Relaxed structures from a DFT study of interstitial Li at the In core of the Lomer edge dislocation in InP (F-43m)

They can include metastable forms and reference structures, such as a clean host or a free molecule. Learned potentials proposed many of the starting structures, and made any amorphous part.

Carriers that the clean core traps (280 In and 280 P atoms, charge -2), relaxed in r2SCAN:
560
Lattice="20.6708 -20.9767 -2.0937 20.6722 20.9767 2.0832 0 0 16.707" pbc="T T T"
In 20.707 -18.76 -0.006
P 22.865 -17.258 -0.007
P 18.742 -17.195 -0.005
In 21.27 -12.768 -0.006
In 25.4 -12.806 -0.008
In 17.209 -12.648 -0.006
In 13.132 -12.451 -0.004
P 27.554 -11.356 -0.008
P 23.353 -11.259 -0.006
P 19.284 -11.202 -0.006
P 11.022 -11.097 -0.003
P 15.232 -11.099 -0.004
In 8.951 -6.917 -0.002
In 13.093 -6.917 -0.004
In 17.191 -6.832 -0.005
In 21.206 -6.739 -0.006
In 25.366 -6.733 -0.007
In 29.593 -6.661 -0.009
In 33.794 -6.66 -0.008
P 11.022 -5.536 -0.004
P 6.931 -5.437 -0.001
P 15.111 -5.435 -0.003
P 19.127 -5.227 -0.005
P 23.239 -5.223 -0.007
P 27.421 -5.176 -0.007
P 35.966 -5.176 -0.01
P 31.693 -5.075 -0.008
In 9.651 -1.229 -0.003
In 12.39 -1.226 -0.003
In 1.571 -0.762 0
In 5.727 -0.846 -0.002
In 16.317 -0.845 -0.005
In 20.474 -0.762 -0.006
In 24.687 -0.732 -0.005
In 28.951 -0.65 -0.008
In 34.437 -0.65 -0.008
In 38.701 -0.731 -0.011
P 20.235 -20.204 2.082
In 23.128 -15.785 2.081
In 19.013 -15.734 2.083
P 25.283 -14.315 2.08
P 21.12 -14.242 2.083
P 17.118 -14.08 2.082
In 19.299 -9.755 2.082
In 23.371 -9.756 2.082
In 27.552 -9.804 2.08
In 11.022 -9.693 2.086
In 15.219 -9.694 2.084
P 8.922 -8.325 2.086
P 13.122 -8.324 2.085
P 17.272 -8.254 2.084
P 25.456 -8.255 2.081
P 21.316 -8.219 2.082
P 29.619 -8.219 2.08
In 11.022 -4.129 2.086
In 7.061 -4.017 2.087
In 14.98 -4.016 2.085
In 18.899 -3.763 2.083
In 23.017 -3.735 2.082
In 27.27 -3.658 2.082
In 36.117 -3.658 2.079
In 31.694 -3.515 2.08
P 9.071 -2.581 2.086
P 12.97 -2.579 2.086
P 5.255 -2.28 2.087
P 16.788 -2.279 2.084
P 20.879 -2.217 2.083
P 25.044 -2.204 2.083
P 38.343 -2.203 2.078
P 29.361 -2.109 2.08
P 34.025 -2.109 2.08
In 8.508 2.007 2.086
In 13.537 2.008 2.085
In 4.217 2.183 2.087
In 17.829 2.183 2.083
In 22.01 2.216 2.084
In 26.088 2.257 2.082
In 37.302 2.257 2.078
In 29.916 2.753 2.083
In 33.472 2.751 2.078
P 11.023 3.204 2.086
P 6.464 3.61 2.086
P 15.582 3.61 2.084
P 19.852 3.718 2.085
P 23.975 3.781 2.083
P 27.808 4.071 2.083
P 35.579 4.069 2.078
P 31.695 4.468 2.08
In 8.946 8.007 2.086
In 13.1 8.007 2.085
In 17.317 8.17 2.086
In 21.446 8.208 2.083
In 25.507 8.33 2.084
In 29.585 8.526 2.081
P 11.023 9.599 2.086
P 15.162 9.621 2.086
P 19.364 9.717 2.084
P 23.432 9.775 2.084
P 27.485 9.878 2.082
In 25.524 14.144 2.083
In 17.35 14.244 2.085
In 21.51 14.238 2.084
P 23.588 15.749 2.082
P 19.476 15.754 2.084
In 20.707 -18.76 4.17
P 22.865 -17.258 4.169
P 18.742 -17.195 4.172
In 21.27 -12.768 4.171
In 25.4 -12.806 4.169
In 17.209 -12.647 4.171
In 13.132 -12.451 4.173
P 27.554 -11.356 4.168
P 23.353 -11.259 4.17
P 19.284 -11.202 4.171
P 11.022 -11.097 4.174
P 15.231 -11.098 4.173
In 8.95 -6.918 4.175
In 13.094 -6.918 4.173
In 17.191 -6.831 4.172
In 21.206 -6.739 4.171
In 25.366 -6.733 4.169
In 29.593 -6.661 4.168
In 33.794 -6.66 4.169
P 11.022 -5.539 4.174
P 6.931 -5.437 4.175
P 15.111 -5.435 4.173
P 19.127 -5.227 4.172
P 23.239 -5.223 4.17
P 27.421 -5.176 4.17
P 35.966 -5.176 4.167
P 31.693 -5.075 4.168
In 9.651 -1.227 4.174
In 12.39 -1.225 4.174
In 1.57 -0.762 4.176
In 5.726 -0.846 4.175
In 16.318 -0.846 4.173
In 20.474 -0.762 4.171
In 24.687 -0.732 4.172
In 28.951 -0.65 4.169
In 34.437 -0.651 4.168
In 38.701 -0.731 4.166
P 7.937 0.616 4.174
P 14.107 0.616 4.173
P 3.758 0.739 4.176
P 18.287 0.739 4.172
P 22.481 0.772 4.172
P 26.687 0.844 4.17
P 36.701 0.844 4.167
P 30.576 1.374 4.171
P 32.81 1.373 4.166
In 11.023 4.801 4.174
In 6.658 5.103 4.175
In 15.388 5.103 4.173
In 19.589 5.192 4.173
In 23.703 5.242 4.171
In 27.696 5.503 4.171
In 35.692 5.502 4.166
In 31.694 5.82 4.169
P 8.923 6.439 4.174
P 13.123 6.439 4.173
P 17.434 6.661 4.174
P 21.597 6.734 4.171
P 25.598 6.897 4.172
P 29.59 7.134 4.169
P 33.799 7.134 4.168
In 11.023 11.165 4.174
In 15.164 11.173 4.174
In 19.345 11.221 4.172
In 23.416 11.222 4.172
In 27.497 11.282 4.17
P 17.26 12.721 4.173
P 25.443 12.722 4.171
P 13.097 12.758 4.174
P 21.4 12.757 4.172
In 19.698 17.242 4.172
In 23.817 17.214 4.171
P 21.837 18.76 4.171
P 20.236 -20.204 6.259
In 23.128 -15.785 6.258
In 19.013 -15.734 6.26
P 25.283 -14.315 6.257
P 21.12 -14.242 6.259
P 17.118 -14.08 6.259
In 19.299 -9.754 6.259
In 23.371 -9.756 6.259
In 27.553 -9.804 6.257
In 11.022 -9.693 6.262
In 15.219 -9.694 6.261
P 8.922 -8.325 6.263
P 13.122 -8.324 6.262
P 17.272 -8.254 6.26
P 25.456 -8.255 6.258
P 21.316 -8.219 6.259
P 29.619 -8.219 6.256
In 11.022 -4.129 6.262
In 7.061 -4.017 6.263
In 14.98 -4.016 6.26
In 18.899 -3.763 6.26
In 23.017 -3.735 6.259
In 27.27 -3.658 6.258
In 36.117 -3.658 6.256
In 31.694 -3.515 6.257
P 9.071 -2.581 6.262
P 12.97 -2.579 6.262
P 5.255 -2.28 6.264
P 16.788 -2.279 6.261
P 20.879 -2.217 6.259
P 25.044 -2.204 6.26
P 38.343 -2.203 6.254
P 29.361 -2.108 6.257
P 34.025 -2.109 6.257
In 8.509 2.007 6.263
In 13.537 2.008 6.262
In 4.217 2.183 6.264
In 17.829 2.183 6.26
In 22.01 2.216 6.261
In 26.088 2.257 6.259
In 37.302 2.257 6.255
In 29.916 2.753 6.26
In 33.472 2.751 6.255
P 11.023 3.204 6.262
P 6.464 3.61 6.263
P 15.582 3.61 6.261
P 19.852 3.717 6.262
P 23.975 3.781 6.26
P 27.808 4.071 6.26
P 35.579 4.069 6.254
P 31.695 4.468 6.257
In 8.946 8.007 6.263
In 13.1 8.007 6.262
In 17.317 8.17 6.262
In 21.446 8.208 6.26
In 25.507 8.33 6.26
In 29.585 8.526 6.258
P 11.023 9.599 6.262
P 15.162 9.62 6.262
P 19.364 9.717 6.26
P 23.432 9.775 6.26
P 27.485 9.878 6.259
In 25.524 14.144 6.259
In 17.35 14.244 6.261
In 21.509 14.238 6.26
P 23.588 15.749 6.259
P 19.476 15.754 6.261
In 20.707 -18.76 8.347
P 22.866 -17.258 8.346
P 18.742 -17.195 8.348
In 21.27 -12.768 8.348
In 25.4 -12.806 8.346
In 17.209 -12.648 8.348
P 27.554 -11.356 8.345
P 23.353 -11.259 8.347
P 19.284 -11.202 8.347
P 15.232 -11.099 8.349
In 17.191 -6.832 8.348
In 21.206 -6.739 8.347
In 25.366 -6.733 8.346
In 29.593 -6.661 8.345
In 33.794 -6.661 8.346
P 15.111 -5.435 8.349
P 19.127 -5.227 8.348
P 23.239 -5.223 8.347
P 27.421 -5.176 8.347
P 35.966 -5.176 8.344
P 31.693 -5.075 8.345
In 16.317 -0.846 8.35
In 20.473 -0.762 8.348
In 24.687 -0.732 8.348
In 28.951 -0.65 8.346
In 34.437 -0.651 8.345
In 38.701 -0.731 8.343
P 18.286 0.739 8.348
P 22.48 0.772 8.349
P 26.687 0.844 8.347
P 36.701 0.844 8.344
P 30.576 1.374 8.348
P 32.81 1.373 8.343
In 15.388 5.104 8.35
In 23.703 5.242 8.348
In 27.696 5.503 8.348
In 35.692 5.502 8.343
In 31.694 5.82 8.345
P 21.596 6.734 8.348
P 25.598 6.897 8.349
P 29.59 7.134 8.346
P 33.799 7.134 8.345
In 19.345 11.221 8.349
In 23.416 11.222 8.349
In 27.497 11.282 8.347
P 17.26 12.721 8.35
P 25.443 12.722 8.347
P 21.4 12.757 8.349
In 19.698 17.242 8.349
In 23.817 17.214 8.348
P 21.837 18.76 8.348
In 13.132 -12.451 8.35
P 11.022 -11.097 8.351
In 8.951 -6.918 8.352
In 13.093 -6.917 8.35
P 11.022 -5.536 8.352
P 6.931 -5.437 8.351
In 9.651 -1.229 8.351
In 12.39 -1.226 8.35
In 1.571 -0.762 8.353
In 5.726 -0.846 8.352
P 7.938 0.616 8.351
P 14.106 0.616 8.35
P 3.759 0.739 8.353
In 11.023 4.801 8.35
In 6.658 5.104 8.351
In 19.589 5.192 8.35
P 8.923 6.439 8.351
P 13.123 6.439 8.35
P 17.434 6.662 8.35
In 11.023 11.165 8.351
In 15.164 11.173 8.351
P 13.097 12.758 8.351
P 20.236 -20.204 10.436
In 23.128 -15.784 10.435
In 19.013 -15.734 10.437
P 25.283 -14.315 10.434
P 21.12 -14.242 10.436
P 17.118 -14.08 10.436
In 19.299 -9.754 10.436
In 23.371 -9.756 10.435
In 27.552 -9.804 10.433
In 11.022 -9.693 10.439
In 15.219 -9.695 10.437
P 8.922 -8.325 10.44
P 13.122 -8.325 10.438
P 17.272 -8.254 10.437
P 25.456 -8.255 10.435
P 21.315 -8.219 10.436
P 29.619 -8.219 10.433
In 11.021 -4.127 10.441
In 7.06 -4.018 10.439
In 14.981 -4.017 10.437
In 18.899 -3.763 10.437
In 23.017 -3.735 10.435
In 27.27 -3.658 10.435
In 36.117 -3.658 10.432
In 31.694 -3.515 10.434
P 9.07 -2.58 10.441
P 12.971 -2.578 10.44
P 5.255 -2.28 10.441
P 16.788 -2.279 10.438
P 20.879 -2.217 10.436
P 25.044 -2.204 10.437
P 38.342 -2.203 10.431
P 29.361 -2.108 10.434
P 34.025 -2.109 10.434
In 8.51 2.008 10.439
In 13.536 2.009 10.438
In 4.218 2.183 10.441
In 17.828 2.183 10.437
In 22.01 2.216 10.437
In 26.087 2.258 10.436
In 37.302 2.257 10.432
In 29.916 2.753 10.437
In 33.472 2.751 10.431
P 11.024 3.205 10.438
P 6.464 3.611 10.44
P 15.582 3.611 10.438
P 19.851 3.717 10.438
P 23.975 3.781 10.436
P 27.808 4.071 10.437
P 35.579 4.069 10.431
P 31.695 4.468 10.434
In 8.946 8.006 10.439
In 13.1 8.007 10.439
In 17.317 8.17 10.439
In 21.446 8.208 10.437
In 25.507 8.33 10.437
In 29.585 8.526 10.434
P 11.023 9.599 10.439
P 15.162 9.62 10.439
P 19.364 9.717 10.437
P 23.432 9.775 10.437
P 27.485 9.878 10.435
In 25.524 14.144 10.436
In 17.35 14.244 10.438
In 21.51 14.238 10.437
P 23.588 15.749 10.436
P 19.476 15.754 10.438
In 20.707 -18.76 12.524
P 22.866 -17.258 12.523
P 18.742 -17.195 12.525
In 21.27 -12.768 12.524
In 25.4 -12.806 12.522
In 17.209 -12.647 12.524
In 13.132 -12.451 12.527
P 27.554 -11.356 12.522
P 23.353 -11.259 12.524
P 19.284 -11.202 12.524
P 11.022 -11.097 12.527
P 15.231 -11.098 12.526
In 8.949 -6.918 12.528
In 13.094 -6.918 12.527
In 17.19 -6.832 12.526
In 21.206 -6.739 12.524
In 25.366 -6.733 12.523
In 29.593 -6.661 12.522
In 33.794 -6.661 12.523
P 11.022 -5.538 12.528
P 6.931 -5.436 12.529
P 15.111 -5.435 12.526
P 19.127 -5.228 12.525
P 23.239 -5.223 12.524
P 27.421 -5.176 12.524
P 35.966 -5.176 12.521
P 31.693 -5.075 12.522
In 9.651 -1.225 12.528
In 12.39 -1.223 12.527
In 1.571 -0.762 12.53
In 5.728 -0.847 12.529
In 16.315 -0.846 12.526
In 20.473 -0.762 12.525
In 24.687 -0.732 12.525
In 28.951 -0.65 12.522
In 34.437 -0.65 12.522
In 38.701 -0.731 12.519
P 7.938 0.618 12.528
P 14.106 0.618 12.527
P 3.76 0.738 12.53
P 18.285 0.738 12.525
P 22.48 0.772 12.525
P 26.687 0.844 12.524
P 36.701 0.844 12.521
P 30.576 1.374 12.525
P 32.81 1.373 12.52
In 11.023 4.801 12.527
In 6.658 5.103 12.528
In 15.388 5.103 12.527
In 19.589 5.192 12.527
In 23.703 5.242 12.525
In 27.696 5.503 12.525
In 35.692 5.502 12.519
In 31.694 5.82 12.522
P 8.923 6.439 12.528
P 13.123 6.439 12.527
P 17.434 6.661 12.527
P 21.597 6.734 12.525
P 25.598 6.897 12.525
P 29.59 7.134 12.523
P 33.799 7.134 12.521
In 11.023 11.165 12.527
In 15.164 11.172 12.528
In 19.345 11.221 12.526
In 23.416 11.222 12.525
In 27.497 11.282 12.524
P 17.26 12.721 12.527
P 25.443 12.722 12.524
P 13.097 12.758 12.528
P 21.4 12.757 12.525
In 19.698 17.242 12.526
In 23.816 17.214 12.525
P 21.837 18.76 12.525
P 20.236 -20.204 14.612
In 23.128 -15.784 14.611
In 19.013 -15.734 14.613
P 25.283 -14.315 14.611
P 21.12 -14.242 14.613
P 17.118 -14.08 14.613
In 19.299 -9.755 14.613
In 23.371 -9.756 14.612
In 27.552 -9.804 14.61
In 11.022 -9.693 14.616
In 15.219 -9.695 14.615
P 8.922 -8.325 14.617
P 13.122 -8.325 14.615
P 17.272 -8.254 14.614
P 25.456 -8.255 14.611
P 21.316 -8.219 14.613
P 29.619 -8.219 14.61
In 11.021 -4.127 14.614
In 7.06 -4.018 14.618
In 14.981 -4.017 14.615
In 18.899 -3.762 14.613
In 23.017 -3.735 14.612
In 27.27 -3.658 14.612
In 36.117 -3.658 14.609
In 31.694 -3.515 14.61
P 9.07 -2.58 14.615
P 12.971 -2.578 14.615
P 5.255 -2.28 14.617
P 16.788 -2.279 14.614
P 20.879 -2.217 14.613
P 25.044 -2.204 14.613
P 38.342 -2.203 14.608
P 29.361 -2.108 14.611
P 34.025 -2.109 14.61
In 8.51 2.008 14.617
In 13.536 2.009 14.616
In 4.218 2.183 14.618
In 17.828 2.183 14.614
In 22.01 2.216 14.614
In 26.088 2.257 14.612
In 37.302 2.257 14.609
In 29.916 2.753 14.614
In 33.472 2.751 14.608
P 11.024 3.205 14.616
P 6.464 3.611 14.617
P 15.582 3.611 14.615
P 19.851 3.718 14.615
P 23.975 3.781 14.613
P 27.808 4.071 14.613
P 35.579 4.069 14.608
P 31.695 4.468 14.611
In 8.946 8.006 14.616
In 13.1 8.007 14.615
In 17.317 8.17 14.616
In 21.446 8.208 14.613
In 25.507 8.33 14.614
In 29.585 8.526 14.611
P 11.023 9.599 14.616
P 15.162 9.62 14.616
P 19.364 9.717 14.614
P 23.432 9.775 14.614
P 27.485 9.878 14.612
In 25.524 14.144 14.613
In 17.35 14.244 14.615
In 21.51 14.238 14.614
P 23.589 15.748 14.613
P 19.476 15.754 14.614
P 7.938 0.616 16.704
P 14.106 0.616 16.703
P 3.759 0.739 16.706
P 18.286 0.739 16.702
P 22.48 0.772 16.702
P 26.687 0.844 16.7
P 36.701 0.844 16.697
P 30.576 1.374 16.702
P 32.81 1.373 16.697
In 11.023 4.801 16.704
In 6.658 5.104 16.705
In 15.388 5.104 16.704
In 19.589 5.192 16.703
In 23.703 5.242 16.701
In 27.696 5.503 16.702
In 35.692 5.502 16.696
In 31.694 5.82 16.699
P 8.923 6.439 16.705
P 13.123 6.439 16.704
P 17.434 6.662 16.704
P 21.597 6.734 16.702
P 25.598 6.897 16.702
P 29.59 7.134 16.7
P 33.799 7.134 16.698
In 11.023 11.165 16.704
In 15.164 11.173 16.704
In 19.345 11.221 16.703
In 23.416 11.222 16.702
In 27.497 11.282 16.701
P 17.26 12.721 16.703
P 25.443 12.722 16.701
P 13.097 12.758 16.705
P 21.4 12.757 16.702
In 19.698 17.242 16.703
In 23.816 17.214 16.701
P 21.837 18.76 16.702
